Relaxed surfaces of LaNiO3 (Pnma)

Miller indices refer to the conventional cell with roughly a = 5.4 Å, b = 7.6 Å, c = 5.4 Å. A slab's termination, or an adsorbate's site, needn't be the most stable one. Unless it was free, the lattice is the bulk crystal's, which may come from another functional.

A (010) slab (8 La, 8 Ni and 24 O atoms, net moment 8.8 μB), relaxed in r2SCAN with the first 20 atoms held:
40
Lattice="5.3927 0 0 0 5.472 0 0 0 29.2684" pbc="T T F"
O 3.999 1.347 6.849
O 1.303 1.389 6.849
Ni 5.365 0.017 6.867
Ni 2.668 2.719 6.867
O 1.329 4.111 7.071
O 4.025 4.097 7.071
La 2.663 0.003 8.574
La 5.36 2.733 8.574
O 5.392 0.275 8.806
O 2.695 2.461 8.806
O 1.267 4.024 10.392
O 3.964 4.184 10.392
Ni 0 0 10.643
Ni 2.696 2.736 10.643
O 1.429 1.288 10.895
O 4.125 1.448 10.895
La 2.765 0.016 12.554
La 0.069 2.72 12.554
O 2.682 3.067 12.554
O 5.379 5.141 12.554
O 1.417 1.313 14.265
O 4.114 1.423 14.265
Ni 2.712 2.738 14.473
Ni 0.016 5.47 14.473
O 1.312 4.05 14.733
O 4.008 4.158 14.733
La 2.644 0.003 16.323
La 5.341 2.733 16.323
O 0.052 0.301 16.399
O 2.748 2.435 16.399
O 1.187 3.899 18.188
O 3.883 4.309 18.188
Ni 0.047 0.01 18.37
Ni 2.743 2.726 18.37
O 1.595 1.164 18.581
O 4.291 1.572 18.581
La 0.19 2.825 20.057
La 2.886 5.383 20.057
O 2.674 3.002 20.439
O 5.37 5.206 20.439

A (010) slab (8 La, 8 Ni and 24 O atoms, net moment 8.5 μB), relaxed in r2SCAN with the first 20 atoms held:
40
Lattice="5.3927 0 0 0 5.472 0 0 0 29.2684" pbc="T T F"
O 2.649 3.013 6.292
O 5.346 5.195 6.292
La 0.189 2.829 6.679
La 2.885 5.378 6.679
O 1.591 1.154 8.167
O 4.288 1.582 8.167
Ni 0.033 0.016 8.387
Ni 2.73 2.72 8.387
O 1.174 3.903 8.57
O 3.871 4.305 8.57
O 0.014 0.331 10.392
O 2.71 2.405 10.392
La 5.324 2.752 10.392
La 2.627 5.456 10.392
O 1.267 4.024 12.052
O 3.964 4.184 12.052
Ni 0 0 12.303
Ni 2.696 2.736 12.303
O 1.429 1.288 12.554
O 4.125 1.448 12.554
O 2.685 3.054 14.196
O 5.382 5.154 14.196
La 2.768 0.013 14.262
La 0.072 2.723 14.262
O 1.448 1.264 15.869
O 4.145 1.472 15.869
Ni 2.696 2.755 16.109
Ni 5.392 5.453 16.109
O 1.198 3.958 16.281
O 3.894 4.25 16.281
O 0 0.239 17.947
O 2.697 2.497 17.947
La 2.658 0.016 18.198
La 5.355 2.72 18.198
O 1.327 4.115 19.692
O 4.024 4.093 19.692
Ni 5.361 0.007 19.894
O 3.983 1.336 19.878
O 1.286 1.4 19.878
Ni 2.665 2.729 19.894

A (010) slab with H added as an adsorbate (1 H, 16 La, 16 Ni and 48 O atoms, net moment 17.2 μB), relaxed in r2SCAN with the first 40 atoms held:
81
Lattice="5.3927 5.472 0 -5.3927 5.472 0 0 0 29.2684" pbc="T T F"
O -2.743 3.013 6.292
O 2.649 3.013 6.292
O -0.047 5.195 6.292
O -0.047 10.666 6.292
La 0.189 2.829 6.679
La -2.507 5.378 6.679
La 2.885 5.378 6.679
La 0.189 8.301 6.679
O -1.105 1.582 8.167
O -3.801 6.626 8.167
O 1.591 6.626 8.167
O -1.105 7.054 8.167
Ni -2.663 2.72 8.387
Ni -5.359 5.488 8.387
Ni 0.033 5.488 8.387
Ni -2.663 8.192 8.387
O 1.174 3.903 8.57
O -1.522 4.305 8.57
O 3.871 4.305 8.57
O 1.174 9.375 8.57
O 0.014 0.331 10.392
La -0.069 2.752 10.392
La -2.765 5.456 10.392
La 2.627 5.456 10.392
O 0.014 5.803 10.392
O -2.682 7.877 10.392
O 2.71 7.877 10.392
La -0.069 8.224 10.392
O 1.267 4.024 12.052
O -1.429 4.184 12.052
O 3.964 4.184 12.052
O 1.267 9.496 12.052
Ni 0 0 12.303
Ni -2.696 2.736 12.303
Ni 2.696 2.736 12.303
Ni 0 5.472 12.303
O -1.267 1.448 12.554
O -3.964 6.76 12.554
O 1.429 6.76 12.554
O -1.267 6.92 12.554
O -2.727 3.05 14.193
O 2.662 3.056 14.212
O 0.024 5.154 14.209
La -2.626 5.484 14.244
La 0.07 8.192 14.249
O -0.006 10.618 14.194
La 0.074 2.727 14.269
La 2.758 5.482 14.261
O -1.258 6.929 15.827
O -1.258 1.457 15.859
O -3.948 6.734 15.876
O 1.441 6.741 15.904
Ni -2.693 2.745 16.095
Ni 2.701 2.74 16.126
Ni -0.008 5.457 16.124
Ni -0.005 10.927 16.097
O -1.477 4.224 16.247
O 3.913 4.227 16.284
O 1.226 9.455 16.306
O 1.219 3.973 16.357
O -0.013 0.237 17.94
O 2.738 7.998 17.941
O -0.15 5.759 17.975
O -2.595 7.883 17.974
La -2.76 5.429 18.112
La -0.012 8.228 18.137
La -0.057 2.703 18.202
La 2.678 5.511 18.164
O 1.332 4.12 19.623
O -1.385 4.112 19.722
O -1.357 9.542 19.658
O 1.334 9.589 19.679
O 1.253 6.89 19.807
Ni 2.633 2.767 19.886
Ni 0.005 5.443 19.9
Ni 5.352 5.474 19.889
O -4.056 6.823 19.903
O 3.98 6.803 19.884
Ni 2.66 8.188 19.899
O -1.467 6.739 20.305
H -2.114 6.164 20.746

A (010) slab (16 La, 16 Ni and 48 O atoms, net moment 17.2 μB), relaxed in r2SCAN with the first 40 atoms held:
80
Lattice="5.3927 5.472 0 -5.3927 5.472 0 0 0 29.2684" pbc="T T F"
O -2.743 3.013 6.292
O 2.649 3.013 6.292
O -0.047 5.195 6.292
O -0.047 10.666 6.292
La 0.189 2.829 6.679
La -2.507 5.378 6.679
La 2.885 5.378 6.679
La 0.189 8.301 6.679
O -1.105 1.582 8.167
O -3.801 6.626 8.167
O 1.591 6.626 8.167
O -1.105 7.054 8.167
Ni -2.663 2.72 8.387
Ni -5.359 5.488 8.387
Ni 0.033 5.488 8.387
Ni -2.663 8.192 8.387
O 1.174 3.903 8.57
O -1.522 4.305 8.57
O 3.871 4.305 8.57
O 1.174 9.375 8.57
O 0.014 0.331 10.392
La -0.069 2.752 10.392
La -2.765 5.456 10.392
La 2.627 5.456 10.392
O 0.014 5.803 10.392
O -2.682 7.877 10.392
O 2.71 7.877 10.392
La -0.069 8.224 10.392
O 1.267 4.024 12.052
O -1.429 4.184 12.052
O 3.964 4.184 12.052
O 1.267 9.496 12.052
Ni 0 0 12.303
Ni -2.696 2.736 12.303
Ni 2.696 2.736 12.303
Ni 0 5.472 12.303
O -1.267 1.448 12.554
O -3.964 6.76 12.554
O 1.429 6.76 12.554
O -1.267 6.92 12.554
O -2.71 3.052 14.194
O 2.681 3.051 14.193
O -0.007 5.155 14.193
O -0.008 10.628 14.193
La 0.071 2.723 14.268
La -2.625 5.485 14.268
La 2.767 5.484 14.268
La 0.071 8.195 14.268
O -1.247 1.471 15.87
O -3.944 6.736 15.874
O 1.449 6.735 15.875
O -1.247 6.943 15.867
Ni -2.696 2.753 16.109
Ni 2.697 2.752 16.11
Ni -0.001 5.454 16.11
Ni 0 10.925 16.109
O 1.203 3.961 16.287
O -1.496 4.247 16.274
O 3.897 4.248 16.273
O 1.202 9.432 16.284
O -0.008 0.234 17.947
O -0.015 5.711 17.949
O -2.679 7.967 17.949
O 2.707 7.971 17.947
La -0.037 2.718 18.195
La -2.732 5.486 18.2
La 2.661 5.487 18.196
La -0.036 8.192 18.198
O -1.366 4.094 19.691
O 1.329 4.113 19.689
O 4.024 4.091 19.69
O 1.329 9.585 19.694
O 1.291 1.399 19.857
Ni 2.669 2.726 19.892
Ni -0.032 5.479 19.893
Ni 5.361 5.478 19.894
O -1.408 6.806 19.915
O 3.985 6.807 19.891
O 1.289 6.868 19.856
Ni 2.668 8.2 19.893
